Relaxed structures: Pnma Ru4Si3(001) on F-43m ZnS(100)

4 cells of Ru4Si3(001) on 6 of ZnS(100), with [100] along [001]; the film is strained by +3.8% and +0.5% in the plane and −1.9% along its normal. The learned potential PET-MAD placed the film on the substrate, for up to three pairs of terminations. DFT then relaxed up to 6 Å on each side of the interface, with the rest of the substrate held and the rest of the film rigid, and the same atoms of each slab alone.

The interface (64 Ru, 42 S, 48 Si and 42 Zn atoms), relaxed in r2SCAN+rVV10:
196
Lattice="3.7975 3.7975 0 -11.3925 11.3925 0 0 0 50.4" pbc="T T F"
S -0.004 1.899 7.607
S -3.802 5.696 7.607
S -7.599 9.494 7.607
Zn -0.004 0.452 9.217
Zn -0.002 3.349 9.215
Zn -3.801 4.25 9.217
Zn -3.8 7.146 9.215
Zn -7.599 8.047 9.217
Zn -7.597 10.944 9.215
S -1.901 3.8 10.479
S 1.893 3.801 10.48
S -5.699 7.598 10.479
S -1.905 7.598 10.48
S -9.496 11.395 10.479
S -5.702 11.396 10.48
Zn -1.876 5.699 11.833
Zn 1.87 5.699 11.834
Zn -5.673 9.497 11.833
Zn -1.927 9.497 11.834
Zn -9.471 13.294 11.833
Zn -5.725 13.294 11.834
S -0.003 1.899 13.16
S -3.8 5.696 13.16
S -0.003 5.697 13.189
S -7.598 9.494 13.16
S -3.8 9.494 13.189
S -7.598 13.292 13.189
Zn 0 0 14.516
Zn -3.797 3.797 14.516
Zn 0 3.797 14.516
Zn -7.595 7.595 14.516
Zn -3.797 7.595 14.516
Zn -7.595 11.393 14.516
S -1.899 3.798 15.858
S 1.899 3.797 15.858
S -5.696 7.595 15.858
S -1.899 7.595 15.858
S -9.494 11.393 15.858
S -5.696 11.393 15.858
Zn -1.899 1.899 17.201
Zn 1.899 1.899 17.201
Zn -5.696 5.696 17.201
Zn -1.899 5.696 17.201
Zn -9.494 9.494 17.201
Zn -5.696 9.494 17.201
S 0 1.899 18.544
S -3.797 5.696 18.544
S 0 5.696 18.544
S -7.595 9.494 18.544
S -3.797 9.494 18.544
S -7.595 13.291 18.544
Zn 0 0 19.886
Zn -3.797 3.797 19.886
Zn 0 3.797 19.886
Zn -7.595 7.595 19.886
Zn -3.797 7.595 19.886
Zn -7.595 11.393 19.886
S -1.903 3.823 21.196
S 1.902 3.786 21.203
S -5.685 7.564 21.236
S -5.7 11.346 21.238
S -9.488 11.418 21.157
S -1.917 7.627 21.321
Zn -9.476 9.536 22.442
Zn -1.833 1.933 22.489
Zn -9.503 13.258 22.528
Zn -1.96 5.661 22.607
Zn -5.608 9.411 22.618
Zn -1.99 9.572 22.724
S 0.077 5.54 23.784
S -7.632 9.427 23.807
S -7.571 13.41 23.8
S 0.016 1.803 23.88
S -3.835 5.605 24.062
S -3.849 9.539 24.122
Zn -7.144 11.418 24.818
Zn 0.59 3.656 25.213
Zn -0.374 7.299 25.159
Zn 3.216 3.763 25.291
Zn -4.588 11.422 25.329
Zn -3.118 6.921 25.911
S -1.629 4.151 26.19
S -5.906 8.14 26.267
S -8.983 11.251 26.302
Si -5.887 6.295 27.343
Si -8.814 9.385 27.318
Si -3.415 4.126 27.435
Ru -6.853 11.744 27.401
Si -0.095 1.387 27.486
Ru 1.843 3.414 27.461
Ru -1.156 6.073 27.462
Ru -4.034 8.804 27.49
Ru -0.988 3.39 28.324
Ru -6.735 9.02 28.307
Ru -3.849 6.173 28.419
Ru -9.464 12.012 28.428
Si -2.185 7.848 28.827
Si -5.11 10.698 28.835
Si -7.826 13.675 28.795
Si 0.702 5.007 28.851
Ru -0.737 0.76 29.639
Ru 0.133 7.312 29.613
Ru -2.762 10.202 29.559
Ru -5.565 13.058 29.554
Ru 1.107 2.672 30.057
Ru -1.74 5.438 30.111
Ru -4.612 8.306 30.085
Ru -7.402 11.109 30.067
Si -6.942 8.796 30.735
Si -1.223 3.131 30.77
Si -4.086 5.974 30.816
Si -9.749 11.699 30.821
Ru 0.893 5.257 31.285
Ru -1.989 8.081 31.255
Ru -4.813 10.935 31.265
Ru -7.659 13.792 31.265
Ru -0.175 1.338 32.248
Ru -3.047 4.176 32.246
Ru -5.883 7.022 32.237
Ru -8.736 9.879 32.233
Si 1.712 3.22 32.296
Si -1.128 6.09 32.312
Si -3.991 8.919 32.312
Si -6.833 11.769 32.292
Ru -0.39 3.969 33.505
Si 1.611 5.982 33.463
Ru -3.238 6.817 33.505
Si -1.237 8.83 33.463
Ru -6.087 9.666 33.505
Si -4.085 11.678 33.463
Ru -8.935 12.514 33.505
Si -6.933 14.526 33.463
Ru 2.358 3.874 34.536
Ru -0.49 6.722 34.536
Ru -3.338 9.57 34.536
Ru -6.186 12.418 34.536
Si 0.352 1.855 34.575
Si -2.497 4.703 34.575
Si -5.345 7.551 34.575
Si -8.193 10.399 34.575
Ru -1.649 2.71 35.816
Si 0.239 4.602 35.756
Ru -4.497 5.558 35.816
Si -2.609 7.45 35.756
Ru -7.345 8.406 35.816
Si -5.457 10.298 35.756
Ru -10.193 11.254 35.816
Si -8.305 13.146 35.756
Ru 1.075 2.588 36.777
Ru -1.773 5.436 36.777
Ru -4.621 8.284 36.777
Ru -7.469 11.132 36.777
Si -0.658 0.855 37.195
Si -3.507 3.703 37.195
Si -6.355 6.552 37.195
Si -9.203 9.4 37.195
Ru 0.861 5.223 37.969
Ru -1.987 8.071 37.969
Ru -4.835 10.919 37.969
Ru -7.683 13.767 37.969
Ru -1.036 3.327 38.453
Ru -3.884 6.175 38.453
Ru -6.732 9.023 38.453
Ru -9.581 11.871 38.453
Si 1.195 2.714 39.327
Si -1.653 5.562 39.327
Si -4.502 8.41 39.327
Si -7.35 11.258 39.327
Ru 2.969 4.486 39.612
Ru 0.121 7.334 39.612
Ru -2.727 10.182 39.612
Ru -5.575 13.03 39.612
Ru 0.28 4.649 40.531
Ru -2.568 7.497 40.531
Ru -5.416 10.345 40.531
Ru -8.265 13.194 40.531
Si -1.689 2.677 40.653
Si -4.537 5.525 40.653
Si -7.385 8.374 40.653
Si -10.233 11.222 40.653
Ru 0.499 2.021 41.768
Ru -2.349 4.869 41.768
Ru -5.198 7.717 41.768
Ru -8.046 10.565 41.768
Si 2.247 3.772 41.906
Si -0.601 6.62 41.906
Si -3.449 9.469 41.906
Si -6.298 12.317 41.906
Si -0.315 4.057 42.83
Ru 1.476 5.851 42.815
Si -3.163 6.905 42.83
Ru -1.372 8.699 42.815
Si -6.011 9.753 42.83
Ru -4.22 11.547 42.815
Si -8.859 12.601 42.83
Ru -7.069 14.395 42.815

The strained slab of Pnma Ru4Si3(001) alone (64 Ru and 48 Si atoms), relaxed in r2SCAN+rVV10:
112
Lattice="3.7975 3.7975 0 -11.3925 11.3925 0 0 0 28.8" pbc="T T F"
Si -0.2 1.301 6.687
Si -3.042 4.146 6.687
Si -5.897 7 6.687
Si -8.737 9.841 6.687
Ru 1.744 3.238 6.784
Ru -1.106 6.088 6.784
Ru -3.953 8.934 6.784
Ru -6.803 11.784 6.784
Ru -1.044 3.3 7.581
Ru -3.902 6.139 7.577
Ru -6.737 8.999 7.584
Ru -9.598 11.835 7.577
Si 0.627 4.971 8.052
Si -2.229 7.812 8.056
Si -5.066 10.67 8.051
Si -7.925 13.508 8.056
Ru 2.968 4.467 8.867
Ru 0.123 7.312 8.867
Ru -2.728 10.164 8.867
Ru -5.573 13.009 8.866
Ru 1.08 2.574 9.329
Ru -1.771 5.424 9.328
Ru -4.615 8.269 9.329
Ru -7.468 11.122 9.329
Si -1.265 3.08 9.974
Si -4.113 5.928 9.972
Si -6.961 8.777 9.976
Si -9.81 11.624 9.972
Ru 0.851 5.194 10.494
Ru -1.996 8.044 10.493
Ru -4.846 10.89 10.494
Ru -7.692 13.741 10.493
Ru -0.208 1.291 11.496
Ru -3.055 4.138 11.496
Ru -5.904 6.987 11.496
Ru -8.751 9.835 11.496
Si 1.687 3.18 11.556
Si -1.162 6.029 11.556
Si -4.009 8.877 11.556
Si -6.859 11.726 11.556
Si 1.598 5.95 12.711
Si -1.25 8.798 12.711
Si -4.098 11.646 12.711
Si -6.946 14.494 12.711
Ru -0.404 3.937 12.753
Ru -3.252 6.785 12.753
Ru -6.1 9.633 12.753
Ru -8.948 12.481 12.753
Si 0.338 1.823 13.822
Ru 2.345 3.842 13.783
Si -2.51 4.671 13.822
Ru -0.503 6.69 13.783
Si -5.358 7.519 13.822
Ru -3.351 9.538 13.783
Si -8.206 10.367 13.822
Ru -6.199 12.386 13.783
Si 0.226 4.569 15.003
Si -2.622 7.418 15.003
Si -5.47 10.266 15.003
Si -8.318 13.114 15.003
Ru -1.663 2.678 15.063
Ru -4.511 5.526 15.063
Ru -7.359 8.374 15.063
Ru -10.207 11.222 15.063
Ru 1.062 2.556 16.024
Ru -1.787 5.404 16.024
Ru -4.635 8.252 16.024
Ru -7.483 11.1 16.024
Si -0.672 0.823 16.442
Si -3.52 3.671 16.442
Si -6.368 6.519 16.442
Si -9.216 9.368 16.442
Ru 0.848 5.191 17.216
Ru -2 8.039 17.216
Ru -4.848 10.887 17.216
Ru -7.697 13.735 17.216
Ru -1.05 3.294 17.7
Ru -3.898 6.142 17.7
Ru -6.746 8.991 17.7
Ru -9.594 11.839 17.7
Si 1.181 2.681 18.575
Si -1.667 5.529 18.575
Si -4.515 8.378 18.575
Si -7.363 11.226 18.575
Ru 2.955 4.454 18.859
Ru 0.107 7.302 18.859
Ru -2.741 10.15 18.859
Ru -5.589 12.998 18.859
Ru 0.266 4.617 19.778
Ru -2.582 7.465 19.778
Ru -5.43 10.313 19.778
Ru -8.278 13.161 19.778
Si -1.702 2.645 19.9
Si -4.551 5.493 19.9
Si -7.399 8.341 19.9
Si -10.247 11.19 19.9
Ru 0.485 1.988 21.015
Ru -2.363 4.837 21.015
Ru -5.211 7.685 21.015
Ru -8.059 10.533 21.015
Si 2.233 3.74 21.153
Si -0.615 6.588 21.153
Si -3.463 9.437 21.153
Si -6.311 12.285 21.153
Si -0.328 4.025 22.078
Ru 1.462 5.819 22.062
Si -3.176 6.873 22.078
Ru -1.386 8.667 22.062
Si -6.024 9.721 22.078
Ru -4.234 11.515 22.062
Si -8.872 12.569 22.078
Ru -7.082 14.363 22.062

The interface (64 Ru, 42 S, 48 Si and 42 Zn atoms), relaxed in r2SCAN+rVV10:
196
Lattice="3.7975 3.7975 0 -11.3925 11.3925 0 0 0 50.4" pbc="T T F"
S -0.004 1.899 7.583
S -3.802 5.696 7.583
S -7.599 9.494 7.583
Zn -0.004 0.452 9.193
Zn -0.002 3.349 9.191
Zn -3.801 4.25 9.193
Zn -3.8 7.146 9.191
Zn -7.599 8.047 9.193
Zn -7.597 10.944 9.191
S -1.901 3.8 10.455
S 1.893 3.801 10.456
S -5.699 7.598 10.455
S -1.905 7.598 10.456
S -9.496 11.395 10.455
S -5.702 11.396 10.456
Zn -1.876 5.699 11.809
Zn 1.87 5.699 11.81
Zn -5.673 9.497 11.809
Zn -1.927 9.497 11.81
Zn -9.471 13.294 11.809
Zn -5.725 13.294 11.81
S -0.003 1.899 13.136
S -3.8 5.696 13.136
S -7.598 9.494 13.136
S -0.003 5.697 13.165
S -3.8 9.494 13.165
S -7.598 13.292 13.165
Zn 0 0 14.492
Zn -3.797 3.797 14.492
Zn 0 3.797 14.492
Zn -7.595 7.595 14.492
Zn -3.797 7.595 14.492
Zn -7.595 11.393 14.492
S -1.899 3.798 15.834
S 1.899 3.797 15.834
S -5.696 7.595 15.834
S -1.899 7.595 15.834
S -9.494 11.393 15.834
S -5.696 11.393 15.834
Zn -1.899 1.899 17.177
Zn 1.899 1.899 17.177
Zn -5.696 5.696 17.177
Zn -1.899 5.696 17.177
Zn -9.494 9.494 17.177
Zn -5.696 9.494 17.177
S 0 1.899 18.52
S -3.797 5.696 18.52
S 0 5.696 18.52
S -7.595 9.494 18.52
S -3.797 9.494 18.52
S -7.595 13.291 18.52
Zn 0 0 19.862
Zn -3.797 3.797 19.862
Zn 0 3.797 19.862
Zn -7.595 7.595 19.862
Zn -3.797 7.595 19.862
Zn -7.595 11.393 19.862
S -1.907 3.862 21.147
S -9.493 11.374 21.13
S 1.906 3.774 21.158
S -5.696 11.311 21.209
S -5.682 7.564 21.253
S -1.913 7.635 21.313
Zn -1.837 1.953 22.374
Zn -5.697 13.277 22.42
Zn -9.482 13.233 22.462
Zn -1.965 5.672 22.591
Zn -5.632 9.419 22.664
Zn -2.005 9.566 22.746
S 0.113 5.528 23.705
S -0.003 1.859 23.753
S -7.687 9.46 23.819
S -7.582 13.284 23.774
S -3.79 5.547 24.098
S -3.847 9.563 24.155
Zn 0.755 3.701 25.082
Zn 3.395 3.746 25.093
Zn -7.352 11.337 25.086
Zn -0.24 7.226 25.162
Zn -4.618 11.496 25.312
Zn -3.033 6.684 26.016
S -1.34 3.993 26.23
S -9.689 12.411 26.291
S -5.857 8.216 26.357
Ru 2.108 3.127 27.318
Ru -6.345 11.772 27.344
Si -0.168 1.129 27.408
Si -3.163 3.976 27.438
Ru -0.889 5.985 27.423
Si -5.656 6.372 27.384
Ru -3.797 8.81 27.403
Si -8.441 9.755 27.439
Si 1.207 5.174 28.35
Ru -0.726 3.221 28.371
Si -7.186 13.782 28.363
Ru -3.651 6.008 28.522
Si -1.784 7.928 28.457
Ru -6.44 8.98 28.52
Si -4.433 10.98 28.456
Ru -9.185 11.825 28.469
Si 1.366 2.518 29.617
Si -7.099 11.11 29.608
Ru -0.561 0.568 29.657
Si -1.467 5.355 29.683
Ru 0.371 7.162 29.695
Si -4.308 8.226 29.656
Ru -9.083 9.171 29.74
Ru -2.5 10.065 29.666
Ru 0.527 4.484 30.662
Ru -2.33 7.356 30.7
Ru -5.154 10.218 30.7
Ru -7.996 13.082 30.678
Si -1.541 2.428 31.023
Si -4.377 5.286 31.003
Si -7.201 8.18 31.017
Si -10.061 11.02 31.037
Ru 0.734 1.858 31.828
Ru -2.12 4.696 31.845
Ru -4.97 7.546 31.831
Ru -7.788 10.432 31.846
Ru 2.633 3.764 32.339
Ru -0.215 6.612 32.339
Ru -3.063 9.46 32.339
Ru -5.911 12.308 32.339
Si 0.351 4.332 33.113
Si -2.497 7.18 33.113
Si -5.345 10.028 33.113
Si -8.193 12.876 33.113
Ru -1.38 2.601 33.536
Ru -4.228 5.449 33.536
Ru -7.076 8.298 33.536
Ru -9.925 11.146 33.536
Ru 1.348 2.482 34.495
Ru -1.5 5.33 34.495
Ru -4.348 8.178 34.495
Ru -7.196 11.026 34.495
Si -0.551 0.58 34.555
Si -3.4 3.428 34.555
Si -6.248 6.276 34.555
Si -9.096 9.125 34.555
Si -0.657 3.33 35.737
Si -3.506 6.178 35.737
Si -6.354 9.026 35.737
Si -9.202 11.874 35.737
Ru 1.138 5.115 35.779
Ru -1.71 7.963 35.779
Ru -4.558 10.811 35.779
Ru -7.406 13.659 35.779
Ru 0.09 1.222 36.81
Si 1.88 3 36.849
Ru -2.759 4.07 36.81
Si -0.968 5.848 36.849
Ru -5.607 6.918 36.81
Si -3.816 8.697 36.849
Ru -8.455 9.766 36.81
Si -6.664 11.545 36.849
Si 1.768 5.747 38.03
Si -1.08 8.595 38.03
Si -3.928 11.443 38.03
Si -6.776 14.291 38.03
Ru -0.12 3.856 38.09
Ru -2.968 6.704 38.09
Ru -5.817 9.552 38.09
Ru -8.665 12.4 38.09
Ru 2.612 3.74 39.059
Ru -0.236 6.588 39.059
Ru -3.085 9.436 39.059
Ru -5.933 12.284 39.059
Si 0.907 2.032 39.558
Si -1.942 4.88 39.558
Si -4.79 7.728 39.558
Si -7.638 10.576 39.558
Ru -1.417 2.558 40.24
Ru -4.265 5.406 40.24
Ru -7.114 8.254 40.24
Ru -9.962 11.102 40.24
Ru 0.482 4.456 40.661
Ru -2.366 7.304 40.661
Ru -5.214 10.152 40.661
Ru -8.062 13 40.661
Si 2.827 3.956 41.51
Si -0.021 6.804 41.51
Si -2.869 9.652 41.51
Si -5.717 12.501 41.51
Ru 0.726 1.853 41.973
Ru -2.122 4.701 41.973
Ru -4.971 7.549 41.973
Ru -7.819 10.397 41.973
Ru 1.693 5.672 42.763
Ru -1.155 8.52 42.763
Ru -4.003 11.368 42.763
Ru -6.851 14.216 42.763
Si -0.121 3.858 42.853
Si -2.969 6.706 42.853
Si -5.817 9.554 42.853
Si -8.665 12.402 42.853

The strained slab of Pnma Ru4Si3(001) alone (64 Ru and 48 Si atoms), relaxed in r2SCAN+rVV10:
112
Lattice="3.7975 3.7975 0 -11.3925 11.3925 0 0 0 28.8" pbc="T T F"
Si 0.082 1.181 6.706
Ru 1.996 3.096 6.696
Si -2.766 4.029 6.706
Ru -0.852 5.944 6.696
Si -5.614 6.878 6.706
Ru -3.7 8.792 6.696
Si -8.462 9.726 6.706
Ru -6.548 11.64 6.696
Si 1.221 5.168 7.618
Si -1.627 8.017 7.618
Si -4.475 10.865 7.618
Si -7.323 13.713 7.618
Ru -0.778 3.17 7.758
Ru -3.626 6.018 7.758
Ru -6.474 8.866 7.758
Ru -9.322 11.714 7.758
Si 1.43 2.529 8.897
Si -1.419 5.377 8.897
Si -4.267 8.225 8.897
Si -7.115 11.073 8.897
Ru 3.22 4.32 8.952
Ru 0.373 7.168 8.952
Ru -2.476 10.016 8.952
Ru -5.324 12.864 8.952
Ru 0.549 4.497 9.942
Ru -2.299 7.345 9.942
Ru -5.147 10.193 9.942
Ru -7.995 13.041 9.942
Si -1.481 2.467 10.183
Si -4.329 5.314 10.183
Si -7.177 8.163 10.183
Si -10.025 11.011 10.183
Ru 0.739 1.838 11.074
Ru -2.109 4.686 11.074
Ru -4.958 7.535 11.074
Ru -7.806 10.383 11.074
Ru 2.646 3.744 11.573
Ru -0.203 6.592 11.573
Ru -3.051 9.44 11.573
Ru -5.899 12.288 11.573
Si 0.364 4.311 12.347
Si -2.485 7.159 12.347
Si -5.333 10.007 12.347
Si -8.181 12.855 12.347
Ru -1.368 2.581 12.77
Ru -4.216 5.429 12.77
Ru -7.064 8.277 12.77
Ru -9.912 11.125 12.77
Ru 1.36 2.462 13.729
Ru -1.488 5.31 13.729
Ru -4.336 8.158 13.729
Ru -7.184 11.006 13.729
Si -0.539 0.56 13.789
Si -3.387 3.408 13.789
Si -6.235 6.256 13.789
Si -9.083 9.104 13.789
Si -0.645 3.309 14.971
Ru 1.151 5.094 15.013
Si -3.493 6.157 14.971
Ru -1.697 7.942 15.013
Si -6.341 9.005 14.971
Ru -4.545 10.791 15.013
Si -9.189 11.854 14.971
Ru -7.394 13.639 15.013
Ru 0.102 1.202 16.044
Ru -2.746 4.05 16.044
Ru -5.594 6.898 16.044
Ru -8.443 9.746 16.044
Si 1.893 2.98 16.082
Si -0.956 5.828 16.082
Si -3.804 8.676 16.082
Si -6.652 11.524 16.082
Ru -0.108 3.835 17.324
Si 1.78 5.726 17.264
Ru -2.956 6.683 17.324
Si -1.068 8.575 17.264
Ru -5.804 9.531 17.324
Si -3.916 11.423 17.264
Ru -8.652 12.379 17.324
Si -6.764 14.271 17.264
Ru 2.624 3.719 18.293
Ru -0.224 6.567 18.293
Ru -3.072 9.416 18.293
Ru -5.92 12.264 18.293
Si 0.919 2.011 18.792
Si -1.929 4.859 18.792
Si -4.777 7.707 18.792
Si -7.625 10.555 18.792
Ru -1.405 2.537 19.474
Ru -4.253 5.386 19.474
Ru -7.101 8.234 19.474
Ru -9.949 11.082 19.474
Ru 0.495 4.435 19.895
Ru -2.353 7.283 19.895
Ru -5.201 10.131 19.895
Ru -8.05 12.979 19.895
Si 2.84 3.936 20.743
Si -0.008 6.784 20.743
Si -2.856 9.632 20.743
Si -5.704 12.48 20.743
Ru 0.738 1.833 21.207
Ru -2.11 4.681 21.207
Ru -4.958 7.529 21.207
Ru -7.806 10.377 21.207
Ru 1.706 5.652 21.996
Ru -1.143 8.5 21.996
Ru -3.991 11.348 21.996
Ru -6.839 14.196 21.996
Si -0.108 3.837 22.087
Si -2.956 6.686 22.087
Si -5.804 9.534 22.087
Si -8.653 12.382 22.087

The interface (64 Ru, 42 S, 48 Si and 42 Zn atoms), relaxed in r2SCAN+rVV10:
196
Lattice="3.7975 3.7975 0 -11.3925 11.3925 0 0 0 48" pbc="T T F"
S -0.004 1.899 6.509
S -3.802 5.696 6.509
S -7.599 9.494 6.509
Zn -0.004 0.452 8.118
Zn -0.002 3.349 8.117
Zn -3.801 4.25 8.118
Zn -3.8 7.146 8.117
Zn -7.599 8.047 8.118
Zn -7.597 10.944 8.117
S -1.901 3.8 9.38
S 1.893 3.801 9.382
S -5.699 7.598 9.38
S -1.905 7.598 9.382
S -9.496 11.395 9.38
S -5.702 11.396 9.382
Zn -1.876 5.699 10.734
Zn 1.87 5.699 10.736
Zn -5.673 9.497 10.734
Zn -1.927 9.497 10.736
Zn -9.471 13.294 10.734
Zn -5.725 13.294 10.736
S -0.003 1.899 12.062
S -3.8 5.696 12.062
S -0.003 5.697 12.091
S -7.598 9.494 12.062
S -3.8 9.494 12.091
S -7.598 13.292 12.091
Zn 0 0 13.417
Zn -3.797 3.797 13.417
Zn 0 3.797 13.417
Zn -7.595 7.595 13.417
Zn -3.797 7.595 13.417
Zn -7.595 11.393 13.417
S -1.899 3.798 14.76
S 1.899 3.797 14.76
S -5.696 7.595 14.76
S -1.899 7.595 14.76
S -9.494 11.393 14.76
S -5.696 11.393 14.76
Zn -1.899 1.899 16.102
Zn 1.899 1.899 16.102
Zn -5.696 5.696 16.102
Zn -1.899 5.696 16.102
Zn -9.494 9.494 16.102
Zn -5.696 9.494 16.102
S 0 1.899 17.445
S -3.797 5.696 17.445
S 0 5.696 17.445
S -7.595 9.494 17.445
S -3.797 9.494 17.445
S -7.595 13.291 17.445
Zn 0 0 18.788
Zn -3.797 3.797 18.788
Zn 0 3.797 18.788
Zn -7.595 7.595 18.788
Zn -3.797 7.595 18.788
Zn -7.595 11.393 18.788
S 1.905 3.772 20.088
S -1.907 3.858 20.075
S -5.697 11.318 20.132
S -9.495 11.374 20.061
S -5.681 7.568 20.168
S -1.909 7.635 20.232
Zn -1.838 1.949 21.303
Zn -9.485 13.231 21.396
Zn -5.7 13.278 21.356
Zn -1.963 5.675 21.51
Zn -5.632 9.423 21.576
Zn -2.001 9.57 21.655
S 0.109 5.537 22.638
S -0.008 1.862 22.689
S -7.679 9.451 22.742
S -7.587 13.267 22.712
S -3.787 5.571 23.018
S -3.84 9.547 23.051
Zn 0.73 3.711 24.021
Zn 3.391 3.732 24.014
Zn -7.296 11.31 24.019
Zn -0.247 7.252 24.071
Zn -4.585 11.475 24.236
Zn -3.01 6.792 24.886
S -1.379 4.032 25.183
S -9.717 12.446 25.246
S -5.853 8.21 25.298
Ru 2.101 3.175 26.242
Si -0.218 1.188 26.299
Si -3.227 4.039 26.349
Si -5.652 6.342 26.289
Ru -6.294 11.823 26.262
Ru -0.905 6.034 26.353
Ru -3.803 8.829 26.354
Si -8.432 9.8 26.375
Ru -0.679 3.295 27.337
Si 1.147 5.148 27.343
Ru -3.618 6.091 27.438
Ru -9.087 11.896 27.422
Si -7.258 13.744 27.365
Si -1.849 7.909 27.48
Ru -6.416 9.072 27.466
Si -4.468 10.976 27.462
Ru -0.487 0.628 28.526
Si 1.39 2.565 28.536
Si -7.019 11.218 28.532
Ru -3.412 3.422 28.597
Si -1.441 5.421 28.61
Ru -6.266 6.324 28.564
Si -4.305 8.288 28.595
Ru -9.088 9.218 28.672
Si -1.301 2.702 29.696
Ru 0.578 4.536 29.695
Si -4.152 5.536 29.741
Si -9.804 11.32 29.747
Ru -8.004 13.158 29.748
Ru -2.324 7.41 29.756
Si -6.973 8.434 29.753
Ru -5.129 10.269 29.758
Ru 0.699 1.88 30.78
Ru -2.121 4.712 30.777
Ru -4.991 7.555 30.776
Ru -7.793 10.465 30.794
Si -0.409 6.431 31.142
Si -6.089 12.18 31.121
Si 2.422 3.584 31.161
Si -3.285 9.273 31.17
Ru -1.937 2.071 31.935
Ru -4.785 4.919 31.935
Ru -7.633 7.767 31.935
Ru -10.481 10.615 31.935
Ru -0.038 3.969 32.424
Ru -2.886 6.817 32.424
Ru -5.734 9.665 32.424
Ru -8.582 12.514 32.424
Si 0.528 1.689 33.198
Si -2.32 4.537 33.198
Si -5.168 7.385 33.198
Si -8.016 10.233 33.198
Ru 2.594 3.756 33.622
Ru -0.254 6.604 33.622
Ru -3.102 9.452 33.622
Ru -5.95 12.3 33.622
Ru -1.323 2.687 34.58
Si 0.575 4.583 34.641
Ru -4.171 5.535 34.58
Si -2.273 7.431 34.641
Ru -7.02 8.383 34.58
Si -5.121 10.279 34.641
Ru -9.868 11.231 34.58
Si -7.969 13.127 34.641
Si -0.481 0.687 35.823
Si -3.329 3.535 35.823
Si -6.177 6.383 35.823
Si -9.025 9.231 35.823
Ru 1.315 2.472 35.864
Ru -1.533 5.32 35.864
Ru -4.381 8.168 35.864
Ru -7.229 11.016 35.864
Si -0.791 3.205 36.934
Ru 1.216 5.225 36.895
Si -3.639 6.053 36.934
Ru -1.632 8.073 36.895
Si -6.487 8.902 36.934
Ru -4.48 10.921 36.895
Si -9.335 11.75 36.934
Ru -7.329 13.769 36.895
Si 1.932 3.093 38.111
Si -0.916 5.941 38.111
Si -3.764 8.789 38.111
Si -6.612 11.637 38.111
Ru 0.037 1.194 38.219
Ru -2.811 4.042 38.219
Ru -5.66 6.89 38.219
Ru -8.508 9.739 38.219
Ru -0.077 3.929 39.104
Ru -2.926 6.777 39.104
Ru -5.774 9.625 39.104
Ru -8.622 12.473 39.104
Si -1.996 2.008 39.31
Si -4.844 4.856 39.31
Si -7.692 7.704 39.31
Si -10.541 10.552 39.31
Ru 2.466 3.625 40.38
Ru -0.382 6.473 40.38
Ru -3.23 9.321 40.38
Ru -6.078 12.169 40.38
Ru 0.633 1.784 40.808
Ru -2.215 4.632 40.808
Ru -5.063 7.48 40.808
Ru -7.912 10.329 40.808
Ru -1.582 2.421 41.538
Si 0.399 4.405 41.468
Ru -4.43 5.269 41.538
Si -2.449 7.253 41.468
Ru -7.278 8.117 41.538
Si -5.298 10.101 41.468
Ru -10.127 10.965 41.538
Si -8.146 12.949 41.468
